Relaxed point defects in Ba10K2B6O18SbI (I4/mcm)

Each is one defect in a periodic cell, named by the atoms that it adds and removes. Nearby atoms may have rearranged, and its site needn't be the most stable one. Unless it was free, the lattice is the bulk crystal's, which may come from another functional.

One interstitial H atom (B12Ba20HI2K4O36Sb2, charge +1), loosely relaxed in r2SCAN:
77
Lattice="6.7732 6.7732 -7.7745 6.7732 6.7732 7.7745 6.7732 -6.7732 -7.7745" pbc="T T T"
H 13.781 0.497 -13.126
Sb 13.581 0.061 -11.478
O 10.116 -1.575 -10.327
O 11.959 3.481 -10.299
Ba 10.62 1.079 -9.949
Ba 14.613 2.962 -9.914
Ba 9.01 -2.185 -7.757
O 8.89 0.428 -7.79
B 8.511 1.755 -7.751
O 16.268 4.08 -7.754
Ba 11.354 4.591 -7.755
O 13.97 4.688 -7.773
O 7.201 2.174 -7.717
O 9.517 2.72 -7.749
B 15.294 5.079 -7.745
O 15.702 6.393 -7.713
K 6.782 0.018 -5.581
Ba 10.697 1.03 -5.581
Ba 14.575 2.886 -5.591
K 13.568 6.783 -5.58
Ba 9.712 7.821 -5.55
Ba 5.744 -3.827 -5.535
Ba 7.819 3.89 -5.532
Ba 17.421 5.754 -5.525
O 11.929 3.477 -5.251
O 8.397 -3.334 -5.202
O 10.093 -1.609 -5.223
O 10.222 5.187 -5.165
O 16.906 8.403 -5.194
O 5.187 3.351 -5.131
B 8.992 -2.213 -4.626
B 4.545 2.222 -4.62
B 11.34 4.561 -4.614
B 15.782 9.003 -4.628
O 5.019 -1.706 -4.321
O 8.541 1.73 -4.326
O 15.274 5.011 -4.319
O 11.833 8.523 -4.326
Sb 13.566 0.036 -3.931
O 8.484 -1.698 -3.444
O 4.987 1.674 -3.425
O 11.864 5.027 -3.418
O 15.261 8.501 -3.446
B 4.552 -2.201 -3.114
B 9.012 2.247 -3.13
B 15.787 4.556 -3.116
B 11.339 9.017 -3.129
O 8.379 3.351 -2.562
O 3.456 -1.607 -2.499
O 10.111 1.667 -2.507
O 15.203 3.468 -2.477
O 10.251 8.396 -2.521
O 11.93 10.13 -2.546
Ba 10.677 -0.978 -2.24
Ba 2.846 1.006 -2.157
Ba 12.566 2.867 -2.186
Ba 5.719 3.818 -2.22
Ba 9.743 5.751 -2.172
Ba 14.562 10.693 -2.241
K 6.759 0.002 -2.142
K 13.561 6.781 -2.144
I 6.715 6.657 -0.12
B 5.045 1.734 0.021
O 6.365 2.125 -0.038
Ba 8.983 2.225 0.012
O 4.062 2.722 0.034
O 10.843 4.089 0.027
B 11.848 5.059 0.024
O 11.474 6.385 -0.019
Ba 11.366 9.033 0.011
I 13.408 13.285 -0.04
O 4.635 0.417 0.067
O 13.159 4.631 0.066
Ba 5.77 3.921 2.209
Ba 9.655 5.789 2.196
O 8.411 3.329 2.54
O 10.249 8.425 2.48

One interstitial H atom (B12Ba20HI2K4O36Sb2, atomic moments summing to 0.3 μB), relaxed in r2SCAN:
77
Lattice="6.7732 6.7732 -7.7745 6.7732 6.7732 7.7745 6.7732 -6.7732 -7.7745" pbc="T T T"
H 12.993 0.184 -13.237
Sb 13.485 0.025 -11.578
O 10.066 -1.605 -10.284
O 11.912 3.459 -10.315
Ba 10.575 1.049 -9.969
Ba 14.564 2.981 -10.029
Ba 8.956 -2.241 -7.779
O 8.818 0.377 -7.797
B 8.459 1.71 -7.767
O 9.485 2.655 -7.77
O 16.208 4.095 -7.756
Ba 11.236 4.614 -7.784
O 13.87 4.553 -7.812
B 15.164 5.025 -7.762
I 7.53 6.483 -7.804
O 7.155 2.153 -7.732
O 15.482 6.361 -7.716
Ba 5.717 -3.919 -5.644
K 6.767 -0.013 -5.605
Ba 10.653 1.002 -5.569
Ba 17.36 5.78 -5.648
K 13.541 6.802 -5.605
Ba 14.496 2.894 -5.533
Ba 7.796 3.861 -5.533
Ba 9.732 7.839 -5.516
O 10.08 -1.64 -5.342
O 5.131 3.38 -5.253
O 11.87 3.456 -5.326
O 8.363 -3.321 -5.147
O 10.217 5.195 -5.093
O 16.869 8.403 -5.125
B 4.573 2.251 -4.661
B 9.025 -2.201 -4.635
B 11.328 4.505 -4.602
B 15.728 8.978 -4.589
O 5.05 -1.76 -4.38
O 8.486 1.699 -4.35
O 15.262 5.061 -4.325
O 11.88 8.584 -4.301
Sb 13.513 0 -3.922
O 5.124 1.742 -3.496
O 8.616 -1.656 -3.429
O 11.871 4.887 -3.385
O 15.188 8.452 -3.427
B 4.542 -2.234 -3.18
B 8.968 2.231 -3.166
B 15.753 4.558 -3.133
B 11.317 9.033 -3.117
O 3.425 -1.623 -2.626
O 10.07 1.656 -2.557
O 8.348 3.347 -2.605
O 15.154 3.442 -2.553
O 10.208 8.369 -2.592
O 11.854 10.133 -2.463
Ba 2.921 1.029 -2.308
Ba 14.513 10.663 -2.268
Ba 5.72 3.868 -2.192
Ba 9.721 5.711 -2.244
K 13.537 6.713 -2.155
Ba 10.714 -0.935 -2.05
K 6.811 0.033 -2.142
Ba 12.532 2.735 -2.061
O 11.474 6.421 -0.052
I 6.875 6.786 -0.147
O 4.721 0.434 0.045
B 5.08 1.758 -0.004
O 6.389 2.197 -0.04
Ba 9.054 2.195 0.017
O 4.073 2.727 -0.016
O 10.759 4.167 0.022
O 13.102 4.618 0.038
B 11.804 5.087 0.004
Ba 11.301 9.01 -0.001
Ba 5.758 3.943 2.158
Ba 9.635 5.753 2.208
O 8.367 3.309 2.581
O 10.236 8.402 2.551
